Relaxed structures from a DFT study of Ca on Mo's site at the top of the slip by 1/2[11-1] on (112) in Mo (Im-3m)

They can include metastable forms and reference structures, such as a clean host or a free molecule. Learned potentials proposed many of the starting structures, and made any amorphous part.

A guest at one site (CaMo101), relaxed in r2SCAN with the slip held:
102
Lattice="0 -8.9119 0 8.1861 4.4559 0 0.6458 -2.228 22.0509" pbc="T T T"
Mo 0.91 -6.685 0.537
Mo 3.638 -6.684 0.538
Mo 0.911 -2.227 0.538
Mo 3.636 -2.229 0.537
Mo 6.368 -2.228 0.538
Mo 6.367 2.229 0.536
Mo 1.816 -4.457 1.817
Mo 4.548 -4.457 1.821
Mo 7.273 -4.456 1.819
Mo 1.823 0 1.825
Mo 4.55 0.001 1.822
Mo 7.277 0.001 1.821
Mo 2.73 -6.688 3.107
Mo 2.731 -2.224 3.107
Mo 5.454 -2.222 3.1
Mo 8.188 -2.23 3.102
Mo 5.454 2.222 3.103
Mo 8.187 2.23 3.1
Mo 0.906 -8.912 4.383
Mo 0.911 -4.456 4.385
Mo 3.636 -4.455 4.371
Mo 6.371 -4.457 4.39
Mo 3.635 0 4.407
Mo 6.37 0 4.394
Mo 1.819 -6.681 5.669
Mo 4.554 -6.682 5.673
Mo 1.817 -2.23 5.67
Mo 4.555 -2.231 5.673
Mo 7.269 -2.244 5.651
Mo 7.272 2.245 5.653
Mo 2.74 -4.457 6.917
Mo 5.41 -4.455 6.915
Mo 2.738 -0.001 6.934
Mo 5.488 0.001 6.95
Mo 8.19 0 6.935
Mo 8.178 -4.455 6.96
Mo 3.659 -6.697 8.233
Mo 0.882 -6.617 8.195
Mo 0.882 -2.296 8.197
Mo 3.659 -2.213 8.231
Mo 6.374 -2.246 8.23
Mo 6.373 2.245 8.228
Mo 4.476 -4.457 9.519
Mo 7.024 -4.46 9.514
Mo 1.826 -4.45 9.47
Mo 4.797 0.003 9.513
Mo 7.348 -0.003 9.564
Ca 1.817 -8.913 9.675
Mo 4.283 -6.662 11.044
Mo 4.276 -2.25 11.041
Mo 7.037 -2.228 11.039
Mo 7.034 2.226 11.041
Mo 1.539 -6.516 11.1
Mo 1.535 -2.393 11.109
Mo 2.475 -4.456 12.328
Mo 5.203 -4.457 12.325
Mo 7.945 -4.455 12.333
Mo 5.178 -0.001 12.296
Mo 2.469 -8.91 12.446
Mo 7.893 -0.001 12.375
Mo 0.638 -6.668 13.633
Mo 3.388 -6.681 13.639
Mo 6.098 -6.682 13.618
Mo 0.637 -2.242 13.635
Mo 3.387 -2.231 13.638
Mo 6.098 -2.23 13.616
Mo 1.559 -8.912 14.896
Mo 1.554 -4.457 14.908
Mo 4.283 -4.456 14.889
Mo 7.016 -4.454 14.888
Mo 4.295 -0.001 14.896
Mo 6.998 -0.001 14.894
Mo 2.465 -6.685 16.182
Mo 5.196 -6.68 16.181
Mo 2.464 -2.226 16.181
Mo 5.195 -2.232 16.18
Mo 7.92 -2.231 16.177
Mo 7.92 2.23 16.177
Mo 0.644 -8.912 17.466
Mo 3.375 -8.912 17.459
Mo 0.643 -4.455 17.461
Mo 3.377 -4.456 17.465
Mo 6.104 -4.456 17.461
Mo 6.102 -0.001 17.462
Mo 1.555 -6.683 18.746
Mo 4.285 -6.682 18.745
Mo 7.014 -6.684 18.748
Mo 1.554 -2.229 18.746
Mo 4.283 -2.23 18.746
Mo 7.013 -2.227 18.747
Mo 2.465 -8.911 20.029
Mo 2.465 -4.456 20.027
Mo 5.195 -4.456 20.027
Mo 7.923 -4.455 20.024
Mo 5.193 0.001 20.026
Mo 7.921 -0.001 20.028
Mo 0.645 -6.684 21.307
Mo 3.375 -6.683 21.308
Mo 6.102 -6.684 21.306
Mo 0.648 -2.228 21.31
Mo 3.375 -2.228 21.309
Mo 6.102 -2.229 21.309

A guest at one site (CaMo101), relaxed in r2SCAN with the slip held:
102
Lattice="0 -8.9119 0 8.1861 4.4559 0 0.6458 -2.228 22.0509" pbc="T T T"
Mo 0.912 -6.684 0.539
Mo 3.641 -6.684 0.533
Mo 0.907 -2.228 0.535
Mo 3.639 -2.228 0.537
Mo 6.363 -2.228 0.534
Mo 6.367 2.229 0.536
Mo 1.821 -4.458 1.822
Mo 4.543 -4.461 1.817
Mo 7.279 -4.456 1.817
Mo 1.822 0.002 1.823
Mo 4.543 0.006 1.818
Mo 7.279 -0.001 1.817
Mo 2.72 -6.684 3.121
Mo 2.73 -2.229 3.099
Mo 5.465 -2.228 3.103
Mo 8.179 -2.228 3.092
Mo 5.46 2.228 3.111
Mo 8.19 2.228 3.105
Mo 0.909 -8.919 4.388
Mo 0.91 -4.448 4.388
Mo 3.645 -4.448 4.383
Mo 6.359 -4.449 4.375
Mo 3.646 -0.01 4.384
Mo 6.36 -0.006 4.374
Mo 1.829 -6.684 5.626
Mo 4.547 -6.683 5.676
Mo 1.833 -2.229 5.664
Mo 4.533 -2.227 5.66
Mo 7.276 -2.229 5.678
Mo 7.269 2.228 5.676
Mo 5.465 -4.454 6.934
Mo 8.165 -4.514 6.921
Mo 5.465 -0.003 6.933
Mo 8.163 0.058 6.92
Mo 2.743 -4.457 6.952
Mo 2.743 0.002 6.95
Mo 3.743 -6.683 8.245
Mo 0.908 -2.228 8.244
Mo 3.673 -2.229 8.203
Mo 6.262 -2.229 8.247
Mo 6.357 2.228 8.246
Ca 0.886 -6.683 8.364
Mo 4.55 -4.466 9.547
Mo 7.23 -4.487 9.535
Mo 4.55 0.01 9.545
Mo 7.225 0.029 9.538
Mo 1.86 -4.291 9.597
Mo 1.871 -0.163 9.597
Mo 4.243 -2.228 11.02
Mo 1.599 -6.681 11.112
Mo 4.309 -6.686 11.066
Mo 1.54 -2.227 11.101
Mo 6.998 -2.232 11.062
Mo 7.016 2.23 11.057
Mo 2.467 -8.903 12.348
Mo 2.471 -4.465 12.347
Mo 5.192 -4.46 12.332
Mo 7.919 -4.447 12.33
Mo 5.196 0.002 12.331
Mo 7.917 -0.007 12.328
Mo 0.648 -6.683 13.615
Mo 3.387 -6.685 13.632
Mo 6.109 -6.683 13.626
Mo 0.641 -2.229 13.639
Mo 3.369 -2.228 13.619
Mo 6.093 -2.227 13.603
Mo 1.554 -8.907 14.893
Mo 1.554 -4.459 14.891
Mo 4.288 -4.455 14.892
Mo 7.012 -4.453 14.887
Mo 4.286 -0.001 14.89
Mo 7.01 -0.005 14.889
Mo 2.464 -6.684 16.172
Mo 5.196 -6.684 16.175
Mo 2.466 -2.228 16.175
Mo 5.193 -2.23 16.169
Mo 7.92 -2.227 16.165
Mo 7.922 2.229 16.173
Mo 0.644 -8.912 17.458
Mo 3.376 -8.913 17.459
Mo 0.645 -4.457 17.458
Mo 3.374 -4.455 17.457
Mo 6.103 -4.454 17.458
Mo 6.103 -0.001 17.457
Mo 1.555 -6.683 18.739
Mo 4.284 -6.684 18.74
Mo 7.012 -6.685 18.743
Mo 1.555 -2.228 18.739
Mo 4.285 -2.227 18.741
Mo 7.012 -2.227 18.742
Mo 2.465 -8.912 20.022
Mo 2.466 -4.456 20.024
Mo 5.192 -4.457 20.022
Mo 7.925 -4.456 20.024
Mo 5.191 0 20.025
Mo 7.923 0 20.023
Mo 0.645 -6.685 21.305
Mo 3.372 -6.684 21.302
Mo 6.106 -6.683 21.302
Mo 0.646 -2.227 21.306
Mo 3.372 -2.229 21.302
Mo 6.105 -2.229 21.303

A guest at one site (CaMo101), relaxed in r2SCAN with the slip held:
102
Lattice="0 -8.9119 0 8.1861 4.4559 0 0.6458 -2.228 22.0509" pbc="T T T"
Mo 0.911 -6.685 0.532
Mo 3.641 -6.684 0.537
Mo 0.911 -2.227 0.532
Mo 3.641 -2.227 0.537
Mo 6.363 -2.223 0.532
Mo 6.363 2.223 0.531
Mo 1.823 -4.455 1.823
Mo 4.55 -4.457 1.815
Mo 7.28 -4.456 1.816
Mo 1.812 0.001 1.804
Mo 4.541 0 1.836
Mo 7.282 0 1.829
Mo 2.726 -6.675 3.104
Mo 2.727 -2.237 3.103
Mo 5.468 -2.239 3.1
Mo 8.178 -2.234 3.091
Mo 5.467 2.238 3.1
Mo 8.178 2.235 3.091
Mo 3.655 0 4.318
Mo 0.895 -8.913 4.384
Mo 0.906 -4.456 4.405
Mo 3.652 -4.456 4.387
Mo 6.351 -4.455 4.381
Mo 6.37 0.001 4.394
Mo 1.796 -6.612 5.647
Mo 1.797 -2.299 5.648
Mo 4.566 -6.675 5.683
Mo 4.564 -2.237 5.68
Mo 7.282 -2.231 5.675
Mo 7.282 2.23 5.675
Mo 8.113 -4.456 6.945
Mo 2.727 -4.455 6.97
Mo 5.475 -4.455 6.953
Ca 2.735 -0.002 6.98
Mo 5.536 0 6.963
Mo 8.16 0 6.967
Mo 0.894 -6.674 8.267
Mo 3.657 -6.617 8.306
Mo 3.662 -2.295 8.312
Mo 0.885 -2.237 8.268
Mo 6.365 -2.225 8.262
Mo 6.367 2.224 8.262
Mo 4.573 -4.459 9.519
Mo 7.282 -4.453 9.541
Mo 1.787 -8.914 9.624
Mo 1.769 -4.456 9.551
Mo 4.586 0.004 9.558
Mo 7.29 -0.002 9.559
Mo 1.563 -6.665 11.066
Mo 4.276 -6.693 11.068
Mo 1.572 -2.247 11.065
Mo 4.27 -2.221 11.067
Mo 7.014 -2.222 11.054
Mo 7.008 2.225 11.052
Mo 2.463 -8.912 12.347
Mo 2.466 -4.456 12.335
Mo 5.19 -4.456 12.32
Mo 7.923 -4.457 12.313
Mo 5.195 0.001 12.325
Mo 7.924 0 12.332
Mo 0.643 -6.684 13.62
Mo 3.377 -6.684 13.62
Mo 6.104 -6.683 13.616
Mo 0.642 -2.229 13.618
Mo 3.378 -2.226 13.62
Mo 6.102 -2.229 13.613
Mo 1.553 -8.912 14.882
Mo 1.556 -4.456 14.886
Mo 4.286 -4.456 14.884
Mo 7.01 -4.456 14.88
Mo 4.287 0 14.886
Mo 7.012 0 14.884
Mo 2.464 -6.685 16.17
Mo 5.194 -6.683 16.168
Mo 2.463 -2.228 16.169
Mo 5.194 -2.228 16.171
Mo 7.923 -2.228 16.168
Mo 7.924 2.228 16.169
Mo 0.644 -8.911 17.455
Mo 3.374 -8.911 17.453
Mo 0.645 -4.457 17.454
Mo 3.374 -4.456 17.453
Mo 6.105 -4.455 17.453
Mo 6.105 -0.001 17.453
Mo 1.555 -6.683 18.738
Mo 4.286 -6.684 18.738
Mo 7.011 -6.685 18.737
Mo 1.557 -2.228 18.738
Mo 4.284 -2.228 18.734
Mo 7.01 -2.228 18.741
Mo 2.466 -8.912 20.02
Mo 2.465 -4.455 20.02
Mo 5.191 -4.457 20.018
Mo 7.924 -4.456 20.018
Mo 5.191 0 20.019
Mo 7.924 0.001 20.018
Mo 0.646 -6.684 21.301
Mo 3.372 -6.683 21.302
Mo 6.104 -6.683 21.301
Mo 0.642 -2.228 21.3
Mo 3.376 -2.229 21.307
Mo 6.106 -2.228 21.298

A guest at one site (CaMo101), relaxed in r2SCAN with the slip held:
102
Lattice="0 -8.9119 0 8.1861 4.4559 0 0.6458 -2.228 22.0509" pbc="T T T"
Ca 0.91 -6.684 0.543
Mo 0.91 -2.228 0.544
Mo 3.665 -2.229 0.531
Mo 6.291 -2.228 0.537
Mo 3.713 -6.684 0.55
Mo 6.34 2.229 0.559
Mo 4.542 -4.457 1.849
Mo 7.258 -4.463 1.843
Mo 4.541 0.002 1.848
Mo 7.259 0.007 1.844
Mo 1.843 -4.383 1.87
Mo 1.844 -0.073 1.87
Mo 2.74 -6.683 3.144
Mo 2.733 -2.227 3.118
Mo 5.452 -2.229 3.129
Mo 5.472 2.228 3.144
Mo 8.17 2.228 3.138
Mo 8.177 -2.228 3.197
Mo 0.911 -8.922 4.423
Mo 3.646 -4.463 4.433
Mo 6.357 -4.465 4.425
Mo 0.912 -4.445 4.423
Mo 3.646 0.006 4.434
Mo 6.357 0.009 4.425
Mo 1.827 -6.684 5.719
Mo 4.545 -6.684 5.713
Mo 1.817 -2.228 5.701
Mo 4.544 -2.228 5.697
Mo 7.279 -2.228 5.69
Mo 7.275 2.228 5.711
Mo 2.727 -4.456 6.98
Mo 5.46 -4.45 6.979
Mo 8.185 -4.455 6.973
Mo 2.727 0 6.98
Mo 5.461 -0.006 6.98
Mo 8.184 -0.001 6.972
Mo 0.905 -6.684 8.255
Mo 3.647 -6.683 8.264
Mo 0.909 -2.228 8.265
Mo 3.637 -2.228 8.265
Mo 6.366 -2.228 8.268
Mo 6.367 2.227 8.261
Mo 1.82 -8.909 9.537
Mo 1.816 -4.459 9.539
Mo 4.547 -4.456 9.54
Mo 7.276 -4.454 9.543
Mo 4.548 -0.001 9.545
Mo 7.28 -0.001 9.543
Mo 1.554 -6.684 11.038
Mo 4.28 -6.682 11.042
Mo 1.559 -2.228 11.037
Mo 4.287 -2.229 11.04
Mo 7.008 -2.229 11.044
Mo 7.017 2.227 11.039
Mo 2.464 -8.913 12.31
Mo 2.464 -4.455 12.316
Mo 5.192 -4.456 12.314
Mo 7.925 -4.457 12.315
Mo 5.192 0.001 12.319
Mo 7.924 0.001 12.315
Mo 0.646 -6.685 13.601
Mo 3.372 -6.684 13.597
Mo 6.105 -6.683 13.597
Mo 0.646 -2.227 13.6
Mo 3.373 -2.228 13.598
Mo 6.105 -2.228 13.599
Mo 1.559 -8.912 14.871
Mo 1.554 -4.456 14.867
Mo 4.285 -4.456 14.867
Mo 7.008 -4.456 14.867
Mo 4.286 0 14.863
Mo 7.012 0 14.868
Mo 7.924 -2.229 16.15
Mo 7.925 2.229 16.149
Mo 2.467 -6.684 16.156
Mo 5.189 -6.688 16.15
Mo 2.467 -2.228 16.156
Mo 5.19 -2.224 16.151
Mo 0.638 -8.912 17.424
Mo 0.649 -4.456 17.446
Mo 3.376 -4.456 17.435
Mo 6.106 -4.457 17.433
Mo 6.109 0 17.45
Mo 3.369 -8.912 17.454
Mo 1.554 -6.675 18.723
Mo 4.294 -6.674 18.72
Mo 7.005 -6.676 18.712
Mo 1.552 -2.237 18.723
Mo 4.294 -2.238 18.72
Mo 7.005 -2.235 18.711
Mo 2.477 -8.912 19.939
Mo 2.481 -4.456 20.007
Mo 5.18 -4.455 20
Mo 7.908 -4.456 19.999
Mo 5.198 0.001 20.015
Mo 7.917 -0.001 20.028
Mo 3.394 -6.676 21.298
Mo 6.109 -6.683 21.294
Mo 3.393 -2.235 21.297
Mo 6.108 -2.23 21.294
Mo 8.807 -2.155 21.269
Mo 8.808 2.156 21.27

A guest at one site (CaMo101), relaxed in r2SCAN with the slip held:
102
Lattice="0 -8.9119 0 8.1861 4.4559 0 0.6458 -2.228 22.0509" pbc="T T T"
Mo 0.934 -6.756 0.584
Mo 3.632 -6.682 0.561
Mo 0.934 -2.156 0.583
Mo 3.632 -2.23 0.562
Mo 6.348 -2.235 0.556
Mo 6.349 2.235 0.557
Mo 1.824 0.001 1.829
Mo 4.544 0 1.842
Mo 1.832 -4.456 1.857
Mo 4.562 -4.456 1.856
Mo 7.261 -4.457 1.85
Mo 7.265 0 1.915
Mo 2.737 -6.677 3.146
Mo 2.737 -2.235 3.145
Mo 5.448 -2.238 3.138
Mo 8.187 -2.238 3.135
Mo 5.447 2.238 3.138
Mo 8.188 2.239 3.135
Mo 0.907 -8.912 4.413
Mo 0.917 -4.456 4.434
Mo 3.636 -4.455 4.424
Mo 6.365 -4.456 4.424
Mo 3.633 -0.001 4.41
Mo 6.372 0.001 4.404
Mo 1.818 -6.683 5.707
Mo 4.551 -6.689 5.707
Mo 1.817 -2.228 5.708
Mo 4.551 -2.224 5.708
Mo 7.275 -2.227 5.702
Mo 7.274 2.227 5.701
Mo 2.734 -4.457 6.975
Mo 5.458 -4.456 6.972
Mo 8.188 -4.456 6.973
Mo 2.729 0 6.974
Mo 5.455 0 6.977
Mo 8.181 0 6.971
Mo 0.908 -6.683 8.258
Mo 3.637 -6.683 8.264
Mo 0.91 -2.23 8.258
Mo 3.638 -2.23 8.263
Mo 6.367 -2.228 8.264
Mo 6.368 2.23 8.263
Mo 1.819 -8.913 9.532
Mo 1.814 -4.455 9.534
Mo 4.549 -4.457 9.537
Mo 7.276 -4.458 9.534
Mo 4.551 0.001 9.534
Mo 7.278 0.002 9.54
Mo 1.554 -6.686 11.031
Mo 4.281 -6.685 11.037
Mo 1.555 -2.226 11.037
Mo 4.283 -2.227 11.033
Mo 7.018 -2.229 11.037
Mo 7.013 2.229 11.039
Mo 2.464 -8.913 12.307
Mo 2.465 -4.456 12.306
Mo 5.193 -4.454 12.307
Mo 7.921 -4.454 12.312
Mo 5.195 -0.001 12.307
Mo 7.924 -0.001 12.312
Mo 0.651 -6.684 13.6
Mo 3.377 -6.684 13.593
Mo 6.102 -6.684 13.596
Mo 0.644 -2.228 13.597
Mo 3.374 -2.228 13.598
Mo 6.098 -2.227 13.595
Mo 1.558 -8.911 14.869
Mo 1.557 -4.456 14.869
Mo 4.28 -4.46 14.862
Mo 7.015 -4.456 14.862
Mo 4.281 0.005 14.863
Mo 7.014 -0.001 14.863
Mo 2.467 -2.228 16.147
Mo 5.196 -2.229 16.146
Mo 7.915 -2.228 16.136
Mo 2.46 -6.684 16.167
Mo 5.199 -6.683 16.161
Mo 7.925 2.228 16.157
Mo 0.644 -8.922 17.435
Mo 3.385 -8.922 17.432
Mo 0.645 -4.446 17.435
Mo 3.384 -4.446 17.432
Mo 6.094 -4.448 17.425
Mo 6.095 -0.007 17.425
Mo 1.567 -6.684 18.655
Mo 4.288 -6.684 18.728
Mo 7.008 -6.685 18.742
Mo 1.571 -2.227 18.72
Mo 4.27 -2.228 18.714
Mo 7 -2.228 18.713
Mo 2.483 -8.919 20.013
Mo 5.2 -4.454 20.009
Mo 7.898 -4.528 19.988
Mo 2.484 -4.449 20.014
Mo 5.2 -0.002 20.009
Mo 7.898 0.073 19.986
Ca 0.646 -6.684 21.311
Mo 3.449 -6.684 21.315
Mo 6.076 -6.683 21.324
Mo 0.646 -2.228 21.311
Mo 3.401 -2.228 21.297
Mo 6.028 -2.228 21.306
